Relaxed point defects in Ir2Sn3Te3 (R-3)

Each is one defect in a periodic cell, named by the atoms that it adds and removes. Nearby atoms may have rearranged, and its site needn't be the most stable one. Unless it was free, the lattice is the bulk crystal's, which may come from another functional.

One Sn vacancy (Ir16Sn23Te24, charge +2), loosely relaxed in r2SCAN+rVV10:
63
Lattice="-6.6189 11.4642 0 6.6189 11.4642 0 -6.6189 3.8214 -10.8275" pbc="T T T"
Te -7.911 9.573 -10.817
Te -7.581 13.528 -10.814
Te -9.953 16.03 -9.783
Te -7.617 23.558 -9.794
Te -2.298 17.654 -9.665
Ir -3.327 13.322 -9.571
Ir -6.631 7.612 -9.487
Ir -9.915 13.364 -9.524
Ir -6.631 19.126 -9.487
Sn -4.461 8.992 -9.027
Sn -9.817 10.817 -9.032
Sn -5.533 14.606 -9.036
Sn -5.452 5.701 -8.171
Sn -5.516 24.853 -8.181
Sn -4.448 19.124 -8.055
Sn -1.062 9.546 -8.026
Sn -7.726 17.25 -8.041
Sn -3.44 12.103 -7.264
Sn -7.674 8.387 -7.226
Sn -8.749 13.908 -7.246
Ir -3.322 9.573 -6.737
Ir -6.601 15.287 -6.74
Ir 0.088 15.284 -6.69
Ir -3.298 21.041 -6.737
Te -3.252 6.911 -6.456
Te -5.617 22.322 -6.466
Te -4.444 16.755 -6.432
Te -5.648 9.411 -5.419
Te -8.888 11.658 -5.414
Te -5.331 13.321 -5.446
Te -1.294 13.449 -5.447
Te 2.3 15.102 -5.428
Te -0.993 17.342 -5.442
Te -2.283 10.106 -4.363
Te -3.337 19.857 -4.371
Te -1.014 4.396 -4.347
Ir -3.327 5.71 -4.091
Ir -6.618 11.476 -4.065
Ir -0.019 11.487 -4.1
Ir -3.32 17.183 -4.117
Sn 2.147 12.834 -3.586
Sn -3.209 14.64 -3.621
Sn 1.038 18.373 -3.628
Sn -2.147 7.628 -2.801
Sn 1.098 9.512 -2.824
Sn -5.566 17.191 -2.787
Sn -1.07 1.879 -2.584
Sn -4.461 11.452 -2.601
Sn -1.103 21.065 -2.622
Sn -1.058 12.201 -1.812
Sn 3.194 15.919 -1.792
Sn -2.144 17.745 -1.837
Ir 0.019 7.649 -1.334
Ir -3.306 13.392 -1.326
Ir 3.304 13.366 -1.269
Ir 0.01 19.102 -1.336
Te -4.312 8.981 -1.073
Te 3.345 10.713 -1.083
Te 0.993 3.187 -1.033
Te 2.287 7.48 -0.005
Te 0.955 13.247 -0.005
Te -2.277 15.483 -0.022
Te 1.286 17.158 -0.021

One Sn vacancy (Ir16Sn23Te24, charge +4), relaxed in r2SCAN+rVV10:
63
Lattice="-6.6189 11.4642 0 6.6189 11.4642 0 -6.6189 3.8214 -10.8275" pbc="T T T"
Te -7.924 9.553 -10.823
Te -5.262 21.003 -10.815
Te -4.63 11.354 -10.531
Te -1.037 12.057 -9.789
Te -9.961 16.031 -9.792
Te -2.297 17.734 -9.762
Ir -6.654 19.144 -9.564
Ir -6.627 7.625 -9.504
Ir -3.378 13.328 -9.524
Ir -9.935 13.367 -9.525
Sn -4.461 8.936 -8.971
Sn -9.783 10.831 -8.98
Sn -5.597 14.619 -9.047
Sn -5.532 5.652 -8.23
Sn -2.156 15.263 -8.223
Sn -5.565 24.839 -8.217
Sn -1.063 9.533 -8.027
Sn -7.729 17.254 -8.045
Sn -4.463 19.107 -8.03
Sn -7.659 8.343 -7.203
Sn -3.374 12.1 -7.173
Sn -8.771 13.935 -7.237
Ir 0.001 15.264 -6.753
Ir -3.297 9.547 -6.72
Ir -6.608 15.304 -6.736
Ir -3.29 21.006 -6.702
Te -3.244 6.894 -6.455
Te -4.334 16.621 -6.484
Te -5.612 22.286 -6.454
Te -5.632 9.408 -5.42
Te -8.867 11.633 -5.43
Te -5.346 13.324 -5.438
Te -1.276 13.401 -5.392
Te 2.273 15.093 -5.414
Te -0.977 17.306 -5.385
Te -1.001 4.43 -4.346
Te -2.287 10.097 -4.334
Te -3.33 19.811 -4.321
Ir -3.346 17.179 -4.207
Ir -3.315 5.714 -4.106
Ir 0.005 11.449 -4.096
Ir -6.61 11.461 -4.076
Sn -3.253 14.635 -3.682
Sn 2.173 12.816 -3.619
Sn 1.084 18.412 -3.587
Sn -2.13 7.629 -2.818
Sn 1.134 9.515 -2.784
Sn -5.547 17.184 -2.779
Sn -1.064 1.884 -2.618
Sn -4.448 11.491 -2.608
Sn -1.062 21.08 -2.579
Sn -1.051 12.233 -1.839
Sn 3.2 15.901 -1.82
Ir 0.022 7.652 -1.28
Ir 3.306 13.358 -1.316
Ir -3.28 13.459 -1.31
Ir 0.104 19.161 -1.27
Te 0.992 3.212 -1.055
Te -4.309 8.995 -1.077
Te 3.355 10.714 -1.049
Te -2.255 15.57 -0.107
Te -1.017 9.753 -0.04
Te 0.971 13.252 -0.03

One Sn vacancy (Ir16Sn23Te24, charge -2, atomic moments summing to 1.4 μB), relaxed in r2SCAN+rVV10:
63
Lattice="-6.6189 11.4642 0 6.6189 11.4642 0 -6.6189 3.8214 -10.8275" pbc="T T T"
Te -7.903 9.6 -10.797
Te -7.599 13.515 -10.806
Te -1.037 12.037 -9.8
Te -9.955 16.05 -9.78
Te -2.287 17.76 -9.761
Ir -6.611 7.648 -9.493
Ir -9.926 13.371 -9.484
Ir -3.331 13.385 -9.487
Ir -6.63 19.103 -9.479
Sn -4.407 9.016 -9.099
Sn -9.833 10.814 -9.008
Sn -5.581 14.551 -9.01
Sn -5.505 5.689 -8.209
Sn -2.164 15.302 -8.215
Sn -5.588 24.838 -8.23
Sn -1.09 9.515 -8.049
Sn -7.75 17.248 -8.042
Sn -4.473 19.087 -8.017
Sn -7.664 8.356 -7.208
Sn -3.453 12.098 -7.232
Sn -8.787 13.92 -7.206
Ir 0.005 15.279 -6.767
Ir -3.324 9.556 -6.746
Ir -6.637 15.282 -6.74
Ir -3.304 21.008 -6.717
Te -3.288 6.901 -6.456
Te 0.987 10.834 -6.463
Te -4.338 16.624 -6.501
Te -5.649 9.405 -5.414
Te -8.891 11.633 -5.41
Te -5.34 13.328 -5.416
Te -1.299 13.412 -5.396
Te 2.265 15.093 -5.392
Te -0.984 17.323 -5.395
Te -2.299 10.11 -4.358
Te -0.981 4.45 -4.332
Te -3.329 19.809 -4.321
Ir -3.332 17.179 -4.178
Ir -3.327 5.72 -4.08
Ir 0 11.465 -4.078
Ir -6.631 11.45 -4.043
Sn 2.158 12.817 -3.597
Sn -3.174 14.687 -3.577
Sn 1.031 18.36 -3.57
Sn -2.168 7.658 -2.806
Sn 1.112 9.495 -2.79
Sn -5.48 17.243 -2.754
Sn -1.056 1.892 -2.601
Sn -4.461 11.457 -2.595
Sn -1.092 21.022 -2.584
Sn -1.054 12.19 -1.796
Sn 3.218 15.932 -1.787
Ir -0.022 7.647 -1.342
Ir -3.296 13.389 -1.321
Ir 3.304 13.381 -1.321
Ir 0.081 19.137 -1.289
Te -4.307 9.005 -1.051
Te 3.345 10.71 -1.047
Te -5.607 14.671 -1.039
Te -2.223 15.631 -0.18
Te 2.302 7.451 -0.026
Te 0.964 13.232 -0.005
Te 1.292 17.151 -0.015

One Sn vacancy (Ir16Sn23Te24, charge +1, atomic moments summing to 0.7 μB), loosely relaxed in r2SCAN+rVV10:
63
Lattice="-6.6189 11.4642 0 6.6189 11.4642 0 -6.6189 3.8214 -10.8275" pbc="T T T"
Te -7.913 9.568 -10.811
Te -4.338 11.306 -10.821
Te -7.583 13.537 -10.813
Te -0.998 12.094 -9.791
Te -9.958 16.032 -9.784
Ir -3.327 13.333 -9.566
Te -2.248 17.536 -9.646
Ir -6.621 7.628 -9.496
Ir -9.92 13.36 -9.523
Ir -6.622 19.123 -9.482
Sn -4.466 9.001 -9.013
Sn -9.825 10.811 -9.038
Sn -5.53 14.616 -9.029
Sn -5.474 5.696 -8.189
Sn -5.522 24.855 -8.189
Sn -4.403 19.074 -8.079
Sn -1.057 9.542 -8.024
Sn -7.724 17.257 -8.029
Sn -3.434 12.117 -7.257
Sn -7.678 8.377 -7.239
Sn -8.759 13.904 -7.248
Ir -3.317 9.581 -6.737
Ir -6.623 15.283 -6.743
Ir 0.083 15.284 -6.703
Ir -3.301 21.028 -6.747
Te -3.259 6.917 -6.459
Te -5.617 22.318 -6.467
Te -4.437 16.731 -6.425
Te -5.651 9.413 -5.424
Te -8.889 11.651 -5.421
Te -5.332 13.331 -5.438
Te -1.297 13.453 -5.441
Te 2.293 15.107 -5.432
Te -1.002 17.34 -5.444
Te -1.017 4.414 -4.353
Te -2.286 10.111 -4.356
Te -3.347 19.858 -4.372
Ir -3.333 5.718 -4.091
Ir -6.619 11.472 -4.063
Ir -0.016 11.488 -4.098
Ir -3.321 17.191 -4.095
Sn 2.146 12.836 -3.587
Sn -3.215 14.641 -3.624
Sn 1.03 18.379 -3.631
Sn -2.155 7.637 -2.798
Sn 1.099 9.515 -2.817
Sn -5.567 17.2 -2.785
Sn -1.066 1.888 -2.594
Sn -4.456 11.452 -2.608
Sn -1.109 21.067 -2.622
Sn -1.053 12.201 -1.805
Sn 3.205 15.922 -1.79
Sn -2.144 17.747 -1.827
Ir 0.013 7.653 -1.332
Ir -3.304 13.392 -1.328
Ir 3.307 13.38 -1.293
Ir 0.008 19.104 -1.336
Te -4.315 8.986 -1.076
Te 3.346 10.722 -1.075
Te 0.995 3.204 -1.045
Te 0.972 13.251 -0.006
Te -2.275 15.485 -0.015
Te 1.288 17.159 -0.019

One Sn vacancy (Ir16Sn23Te24, charge +3, atomic moments summing to 0.7 μB), relaxed in r2SCAN+rVV10:
63
Lattice="-6.6189 11.4642 0 6.6189 11.4642 0 -6.6189 3.8214 -10.8275" pbc="T T T"
Te -7.927 9.554 -10.82
Te -5.275 20.997 -10.822
Te -4.626 11.353 -10.538
Te -1.03 12.038 -9.779
Te -9.951 16.05 -9.8
Te -2.299 17.74 -9.759
Ir -6.624 7.622 -9.501
Ir -3.37 13.328 -9.521
Ir -9.934 13.372 -9.521
Ir -6.64 19.138 -9.527
Sn -4.44 8.924 -8.989
Sn -9.796 10.828 -8.988
Sn -5.594 14.62 -9.049
Sn -5.52 5.654 -8.227
Sn -2.155 15.269 -8.221
Sn -5.567 24.838 -8.22
Sn -1.057 9.52 -8.01
Sn -7.736 17.264 -8.042
Sn -4.461 19.105 -8.019
Sn -7.652 8.343 -7.202
Sn -3.382 12.094 -7.178
Sn -8.776 13.943 -7.236
Ir 0.003 15.265 -6.762
Ir -3.299 9.545 -6.721
Ir -6.61 15.306 -6.737
Ir -3.284 21.009 -6.702
Te -3.265 6.888 -6.459
Te -4.326 16.613 -6.483
Te -5.607 22.297 -6.456
Te -5.635 9.408 -5.416
Te -8.866 11.647 -5.437
Te -5.345 13.316 -5.446
Te -1.279 13.401 -5.4
Te 2.266 15.093 -5.406
Te -0.977 17.305 -5.39
Te -0.999 4.435 -4.346
Te -2.287 10.095 -4.337
Te -3.33 19.811 -4.317
Ir -3.339 17.174 -4.198
Ir -3.316 5.709 -4.1
Ir -6.618 11.463 -4.064
Ir 0.004 11.454 -4.092
Sn -3.248 14.63 -3.681
Sn 2.169 12.816 -3.619
Sn 1.081 18.409 -3.59
Sn -2.131 7.626 -2.822
Sn 1.127 9.515 -2.787
Sn -5.54 17.185 -2.776
Sn -1.066 1.887 -2.613
Sn -4.455 11.486 -2.606
Sn -1.062 21.08 -2.572
Sn -1.05 12.241 -1.841
Sn 3.192 15.903 -1.82
Ir 0.019 7.65 -1.287
Ir 3.302 13.362 -1.318
Ir -3.286 13.451 -1.329
Ir 0.101 19.155 -1.276
Te 0.993 3.21 -1.054
Te -4.311 8.988 -1.074
Te 3.353 10.716 -1.047
Te -2.245 15.6 -0.127
Te -1.017 9.751 -0.036
Te 0.966 13.256 -0.03

One Sn vacancy (Ir16Sn23Te24, charge -1, atomic moments summing to 0.7 μB), loosely relaxed in r2SCAN+rVV10:
63
Lattice="-6.6189 11.4642 0 6.6189 11.4642 0 -6.6189 3.8214 -10.8275" pbc="T T T"
Te -7.906 9.598 -10.802
Te -7.596 13.516 -10.811
Te -1.036 12.042 -9.791
Te -9.955 16.048 -9.779
Te -2.295 17.758 -9.748
Ir -6.616 7.649 -9.497
Ir -9.925 13.369 -9.491
Ir -3.337 13.382 -9.482
Ir -6.632 19.1 -9.479
Sn -4.408 9.017 -9.11
Sn -9.828 10.815 -9.011
Sn -5.582 14.554 -9.009
Sn -5.502 5.691 -8.216
Sn -2.148 15.291 -8.22
Sn -5.581 24.839 -8.231
Sn -1.088 9.513 -8.044
Sn -7.75 17.249 -8.037
Sn -4.479 19.1 -8.004
Sn -7.662 8.368 -7.216
Sn -3.446 12.094 -7.228
Sn -8.78 13.935 -7.212
Ir 0.01 15.278 -6.772
Ir -3.326 9.553 -6.746
Ir -6.62 15.294 -6.725
Ir -3.302 21.019 -6.717
Te -3.29 6.899 -6.463
Te 0.987 10.841 -6.464
Te -4.324 16.621 -6.449
Te -5.65 9.405 -5.415
Te -8.886 11.645 -5.415
Te -5.337 13.319 -5.414
Te -1.291 13.41 -5.4
Te 2.266 15.094 -5.395
Te -0.965 17.332 -5.414
Te -2.303 10.108 -4.357
Te -0.995 4.441 -4.329
Te -3.325 19.824 -4.323
Ir -3.329 5.719 -4.087
Ir -0.002 11.464 -4.079
Ir -3.303 17.176 -4.145
Ir -6.633 11.45 -4.042
Sn 2.157 12.82 -3.597
Sn -3.191 14.648 -3.6
Sn 1.038 18.369 -3.58
Sn -2.16 7.65 -2.815
Sn 1.111 9.5 -2.787
Sn -5.506 17.231 -2.76
Sn -1.064 1.887 -2.596
Sn -4.471 11.456 -2.587
Sn -1.101 21.033 -2.583
Sn -1.056 12.194 -1.8
Sn 3.208 15.929 -1.791
Ir -0.019 7.646 -1.342
Ir -3.299 13.389 -1.317
Ir 3.299 13.38 -1.314
Ir 0.069 19.129 -1.293
Te -4.323 8.987 -1.047
Te 3.338 10.711 -1.042
Te -5.612 14.672 -1.041
Te -2.221 15.638 -0.196
Te 2.314 7.449 -0.041
Te 0.959 13.232 -0.008
Te 1.293 17.149 -0.009

One Sn vacancy (Ir16Sn23Te24, charge -3, atomic moments summing to 0.7 μB), loosely relaxed in r2SCAN+rVV10:
63
Lattice="-6.6189 11.4642 0 6.6189 11.4642 0 -6.6189 3.8214 -10.8275" pbc="T T T"
Te -7.922 9.595 -10.808
Te -4.351 11.271 -10.826
Te -7.567 13.542 -10.797
Te -1.012 12.066 -9.774
Te -9.967 16.051 -9.775
Te -2.273 17.572 -9.673
Ir -3.331 13.314 -9.553
Ir -6.64 7.648 -9.511
Ir -9.928 13.38 -9.508
Ir -6.609 19.111 -9.474
Sn -4.482 8.991 -9.009
Sn -9.844 10.835 -9.02
Sn -5.485 14.599 -8.969
Sn -5.641 5.588 -8.275
Sn 1.028 13.504 -8.256
Sn -1.057 9.534 -8.021
Sn -7.71 17.273 -7.989
Sn -4.397 19.023 -8.047
Sn -7.691 8.332 -7.231
Sn -3.396 12.135 -7.249
Sn -8.793 13.939 -7.216
Ir -3.305 21.018 -6.751
Ir -3.318 9.577 -6.745
Ir -6.644 15.287 -6.728
Ir 0.135 15.275 -6.644
Te -3.272 6.906 -6.458
Te -4.312 16.616 -6.495
Te -5.623 22.33 -6.483
Te -1.294 13.467 -5.484
Te -1.006 17.291 -5.475
Te -5.656 9.416 -5.439
Te -8.887 11.642 -5.436
Te -5.33 13.336 -5.44
Te 2.328 15.105 -5.362
Te -2.298 10.147 -4.364
Te -3.347 19.846 -4.376
Te -1.001 4.429 -4.346
Ir -3.289 5.743 -4.058
Ir -6.622 11.468 -4.057
Ir -0.007 11.497 -4.098
Ir -3.316 17.194 -4.076
Sn 1.025 18.362 -3.651
Sn 2.166 12.843 -3.6
Sn -3.194 14.642 -3.639
Sn -2.168 7.694 -2.801
Sn 1.105 9.527 -2.812
Sn -5.562 17.223 -2.803
Sn -1.067 1.893 -2.602
Sn -4.451 11.457 -2.617
Sn -1.117 21.059 -2.622
Sn -1.038 12.2 -1.805
Sn 3.227 15.933 -1.777
Sn -2.16 17.742 -1.813
Ir -0.003 7.653 -1.357
Ir -3.292 13.39 -1.339
Ir 3.306 13.391 -1.316
Ir 0.002 19.096 -1.343
Te -4.334 9.004 -1.064
Te -5.621 14.677 -1.053
Te 3.356 10.718 -1.045
Te 0.988 13.243 -0.002
Te -2.261 15.475 -0.01
Te 1.289 17.157 -0.017

One Te vacancy (Ir16Sn24Te23, charge +2), relaxed in r2SCAN+rVV10:
63
Lattice="-6.6189 11.4642 0 6.6189 11.4642 0 -6.6189 3.8214 -10.8275" pbc="T T T"
Te -7.919 9.54 -10.796
Te -4.356 11.278 -10.823
Te -5.575 17.068 -10.77
Te -9.955 16.02 -9.784
Te -7.613 23.549 -9.788
Ir -6.524 7.7 -9.517
Ir -9.913 13.36 -9.513
Ir -3.324 13.378 -9.517
Ir -6.633 19.126 -9.451
Sn -4.4 9.017 -9.035
Sn -9.827 10.809 -9.037
Sn -5.587 14.555 -9.041
Sn -5.465 5.729 -8.219
Sn -5.54 24.883 -8.237
Sn -2.165 15.16 -8.112
Sn -1.079 9.585 -8.034
Sn -7.761 17.225 -8.043
Sn -4.684 19.202 -7.819
Sn -7.688 8.333 -7.264
Sn -3.454 12.11 -7.211
Sn -8.75 13.91 -7.24
Ir -6.608 15.283 -6.757
Ir 0.02 15.32 -6.784
Ir -3.324 9.57 -6.731
Ir -3.305 21.024 -6.731
Te -3.267 6.905 -6.451
Te 0.999 10.889 -6.465
Te -4.321 16.663 -6.503
Te -5.672 9.398 -5.434
Te -8.862 11.647 -5.436
Te -5.328 13.346 -5.423
Te -1.291 13.433 -5.396
Te 2.279 15.113 -5.417
Te -0.961 17.36 -5.408
Te -2.289 10.118 -4.355
Te -7.617 15.892 -4.374
Te -3.322 19.856 -4.349
Ir -3.318 5.721 -4.089
Ir -6.604 11.465 -4.069
Ir -0.005 11.468 -4.081
Ir -3.292 17.193 -4.104
Sn 2.168 12.813 -3.666
Sn -3.2 14.655 -3.601
Sn 1.056 18.387 -3.606
Sn -2.166 7.645 -2.803
Sn 1.095 9.483 -2.809
Sn -5.556 17.206 -2.824
Sn -1.083 1.884 -2.633
Sn -4.446 11.452 -2.607
Sn -1.084 21.071 -2.605
Sn -1.018 12.193 -1.777
Sn 3.174 15.896 -1.82
Sn -2.145 17.742 -1.823
Ir -0.007 7.615 -1.354
Ir 3.251 13.344 -1.404
Ir -3.277 13.383 -1.323
Ir 0.009 19.101 -1.323
Te -4.323 8.993 -1.066
Te 3.344 10.719 -1.082
Te -5.61 14.647 -1.051
Te -0.971 9.673 -0.002
Te -2.261 15.468 -0.021
Te 1.296 17.158 -0.008

One Te vacancy (Ir16Sn24Te23, charge -2, atomic moments summing to 1.4 μB), relaxed in r2SCAN+rVV10:
63
Lattice="-6.6189 11.4642 0 6.6189 11.4642 0 -6.6189 3.8214 -10.8275" pbc="T T T"
Te -4.339 11.268 -10.824
Te -9.935 16.094 -9.811
Te -2.282 17.756 -9.777
Te -7.625 23.55 -9.811
Ir -6.62 7.665 -9.489
Ir -9.922 13.385 -9.511
Ir -3.322 13.38 -9.503
Ir -6.556 19.109 -9.484
Sn -9.842 10.834 -9.023
Sn -5.569 14.589 -9.033
Sn -4.672 9.195 -8.897
Sn -5.488 5.689 -8.229
Sn -2.166 15.313 -8.221
Sn -7.805 20.951 -8.21
Sn -5.561 24.852 -8.23
Sn -7.721 17.284 -8.072
Sn -4.467 19.093 -8.003
Sn -7.705 8.337 -7.191
Sn -3.412 12.147 -7.199
Sn -8.774 13.95 -7.24
Ir -6.623 15.303 -6.757
Ir 0.006 15.29 -6.781
Ir -3.339 9.584 -6.747
Ir -3.312 21.038 -6.727
Te -3.27 6.913 -6.469
Te -4.31 16.63 -6.464
Te -5.679 22.288 -6.522
Te -5.662 9.403 -5.389
Te -8.893 11.668 -5.435
Te -5.344 13.342 -5.429
Te -1.281 13.429 -5.4
Te 2.274 15.111 -5.412
Te -0.963 17.331 -5.397
Te -2.276 10.111 -4.376
Te -7.596 15.923 -4.359
Te -3.325 19.835 -4.337
Ir -3.315 5.735 -4.093
Ir -6.646 11.461 -4.055
Ir 0.012 11.471 -4.11
Ir -3.266 17.197 -4.075
Sn 2.184 12.816 -3.63
Sn 1.042 18.363 -3.599
Sn -3.145 14.67 -3.542
Sn -2.169 7.672 -2.805
Sn 1.111 9.51 -2.809
Sn -5.514 17.242 -2.797
Sn -1.007 1.922 -2.581
Sn -4.469 11.433 -2.614
Sn -1.12 21.023 -2.615
Sn -1.055 12.242 -1.841
Sn 3.206 15.93 -1.816
Sn -2.075 17.352 -1.615
Ir -0.001 7.649 -1.355
Ir -3.338 13.329 -1.362
Ir 3.325 13.386 -1.34
Ir -0.011 19.068 -1.339
Te -4.332 8.975 -1.068
Te 3.353 10.721 -1.058
Te -5.515 14.749 -1.023
Te -1.305 5.777 -0.001
Te -0.971 9.715 -0.001
Te 0.973 13.248 -0.031
Te 1.287 17.137 -0.021

One Te vacancy (Ir16Sn24Te23, charge -4, atomic moments summing to 1.4 μB), relaxed in r2SCAN+rVV10:
63
Lattice="-6.6189 11.4642 0 6.6189 11.4642 0 -6.6189 3.8214 -10.8275" pbc="T T T"
Te -7.903 9.611 -10.808
Te -4.363 11.285 -10.805
Te -1.02 12.091 -9.804
Te -9.939 16.113 -9.822
Te -2.269 17.75 -9.775
Ir -6.616 7.66 -9.497
Ir -9.929 13.393 -9.505
Ir -3.335 13.392 -9.505
Ir -6.512 19.116 -9.446
Sn -4.397 8.984 -9.074
Sn -9.85 10.836 -9.023
Sn -5.58 14.607 -9.037
Sn -5.497 5.69 -8.236
Sn -2.174 15.315 -8.215
Sn -7.847 20.921 -8.234
Sn -5.566 24.848 -8.22
Sn -7.712 17.301 -8.067
Sn -4.443 19.078 -7.976
Sn -7.665 8.377 -7.224
Sn -3.471 12.109 -7.231
Sn -8.785 13.968 -7.238
Ir -6.627 15.308 -6.753
Ir 0.002 15.294 -6.782
Ir -3.351 9.575 -6.729
Ir -3.29 21.036 -6.725
Te -3.272 6.911 -6.463
Te -5.678 22.28 -6.526
Te -4.298 16.612 -6.443
Te -5.657 9.399 -5.406
Te -8.907 11.681 -5.442
Te -5.347 13.334 -5.432
Te -1.306 13.43 -5.413
Te 2.259 15.119 -5.401
Te -0.966 17.342 -5.397
Te -0.973 4.469 -4.352
Te -2.276 10.099 -4.371
Te -3.331 19.838 -4.335
Ir -3.318 5.736 -4.083
Ir -6.661 11.447 -4.07
Ir 0.004 11.48 -4.111
Ir -3.271 17.202 -4.059
Sn 2.168 12.828 -3.622
Sn 1.035 18.37 -3.593
Sn -3.079 14.692 -3.473
Sn -2.171 7.677 -2.804
Sn 1.097 9.523 -2.811
Sn -5.512 17.239 -2.774
Sn -1.007 1.921 -2.587
Sn -4.485 11.4 -2.635
Sn -1.126 21.025 -2.617
Sn -1.067 12.295 -1.857
Sn 3.214 15.941 -1.797
Sn -2.116 17.406 -1.58
Ir -0.008 7.668 -1.355
Ir -3.382 13.274 -1.382
Ir 3.318 13.392 -1.34
Ir -0.017 19.078 -1.329
Te -4.329 8.962 -1.067
Te 3.346 10.732 -1.057
Te -5.51 14.729 -1.03
Te -0.982 9.734 0
Te 0.96 13.271 -0.021
Te 1.273 17.135 -0.013

One Te vacancy (Ir16Sn24Te23, charge +1, atomic moments summing to 0.6 μB), loosely relaxed in r2SCAN+rVV10:
63
Lattice="-6.6189 11.4642 0 6.6189 11.4642 0 -6.6189 3.8214 -10.8275" pbc="T T T"
Te -7.921 9.534 -10.803
Te -4.354 11.286 -10.813
Te -7.585 13.5 -10.821
Te -5.57 17.065 -10.772
Te -9.964 16.019 -9.784
Te -7.609 23.556 -9.785
Ir -6.559 7.667 -9.519
Ir -9.912 13.359 -9.504
Ir -3.307 13.396 -9.516
Ir -6.63 19.12 -9.45
Sn -4.447 9.01 -9.028
Sn -9.827 10.806 -9.034
Sn -5.571 14.564 -9.034
Sn -2.122 15.316 -8.26
Sn -5.505 5.7 -8.233
Sn -5.543 24.877 -8.23
Sn -1.087 9.578 -8.039
Sn -7.764 17.227 -8.035
Sn -4.67 19.181 -7.825
Sn -7.72 8.294 -7.279
Sn -3.431 12.128 -7.22
Sn -8.759 13.915 -7.225
Ir -6.611 15.283 -6.754
Ir 0.009 15.302 -6.778
Ir -3.33 9.576 -6.74
Ir -3.311 21.02 -6.73
Te -3.274 6.906 -6.454
Te 0.992 10.883 -6.463
Te -4.313 16.656 -6.499
Te -5.68 9.397 -5.445
Te -8.868 11.645 -5.426
Te -5.326 13.342 -5.427
Te -1.3 13.429 -5.414
Te 2.269 15.112 -5.401
Te -0.962 17.341 -5.399
Te -2.286 10.117 -4.364
Te -7.615 15.892 -4.37
Te -3.323 19.855 -4.347
Ir -3.315 5.722 -4.085
Ir -6.606 11.461 -4.069
Ir -0.005 11.474 -4.077
Ir -3.293 17.191 -4.095
Sn 2.164 12.825 -3.632
Sn -3.195 14.649 -3.607
Sn 1.059 18.391 -3.609
Sn -2.157 7.648 -2.806
Sn 1.1 9.49 -2.803
Sn -5.552 17.201 -2.808
Sn -1.062 1.879 -2.611
Sn -4.438 11.444 -2.62
Sn -1.083 21.066 -2.608
Sn -1.015 12.196 -1.773
Sn 3.204 15.899 -1.804
Sn -2.148 17.74 -1.813
Ir 3.276 13.346 -1.375
Ir -0.002 7.622 -1.349
Ir -3.279 13.376 -1.327
Ir 0.009 19.097 -1.323
Te -4.319 8.992 -1.063
Te 3.35 10.718 -1.079
Te -5.609 14.655 -1.059
Te -2.266 15.463 -0.017
Te 1.295 17.153 -0.008

One Te vacancy (Ir16Sn24Te23, charge -1, atomic moments summing to 0.7 μB), loosely relaxed in r2SCAN+rVV10:
63
Lattice="-6.6189 11.4642 0 6.6189 11.4642 0 -6.6189 3.8214 -10.8275" pbc="T T T"
Te -9.946 16.093 -9.823
Te -2.287 17.762 -9.772
Te -7.62 23.549 -9.795
Ir -6.622 7.666 -9.486
Ir -9.925 13.387 -9.514
Ir -3.323 13.371 -9.508
Ir -6.553 19.123 -9.482
Sn -9.838 10.837 -9.021
Sn -5.571 14.582 -9.036
Sn -4.672 9.182 -8.882
Sn -5.491 5.688 -8.23
Sn -2.162 15.308 -8.225
Sn -7.787 20.964 -8.183
Sn -5.557 24.852 -8.222
Sn -7.714 17.292 -8.067
Sn -4.467 19.096 -7.997
Sn -7.701 8.338 -7.188
Sn -3.406 12.144 -7.199
Sn -8.778 13.958 -7.243
Ir -6.621 15.308 -6.76
Ir 0.006 15.29 -6.78
Ir -3.335 9.585 -6.738
Ir -3.308 21.039 -6.726
Te -3.269 6.91 -6.469
Te -4.314 16.636 -6.464
Te -5.67 22.294 -6.511
Te -5.66 9.4 -5.385
Te -8.883 11.666 -5.437
Te -5.345 13.339 -5.435
Te -1.279 13.429 -5.4
Te 2.273 15.109 -5.411
Te -0.966 17.33 -5.404
Te -2.282 10.116 -4.365
Te -7.604 15.912 -4.365
Te -3.323 19.839 -4.34
Ir -3.314 5.732 -4.094
Ir -6.639 11.463 -4.05
Ir 0.01 11.47 -4.105
Ir -3.278 17.188 -4.079
Sn 2.185 12.812 -3.627
Sn -3.169 14.658 -3.57
Sn 1.046 18.362 -3.599
Sn -2.162 7.664 -2.808
Sn 1.112 9.508 -2.81
Sn -5.534 17.234 -2.811
Sn -1.012 1.92 -2.579
Sn -4.47 11.433 -2.607
Sn -1.118 21.032 -2.606
Sn -1.059 12.23 -1.836
Sn 3.209 15.927 -1.816
Sn -2.078 17.398 -1.677
Ir 0.008 7.644 -1.355
Ir -3.339 13.343 -1.37
Ir 3.325 13.384 -1.335
Ir -0.016 19.054 -1.328
Te -4.345 8.976 -1.067
Te 3.349 10.722 -1.056
Te -5.525 14.757 -1.026
Te -1.303 5.777 0
Te 2.295 7.427 -0.005
Te -0.972 9.705 -0.001
Te 0.974 13.256 -0.027
Te 1.298 17.143 -0.017
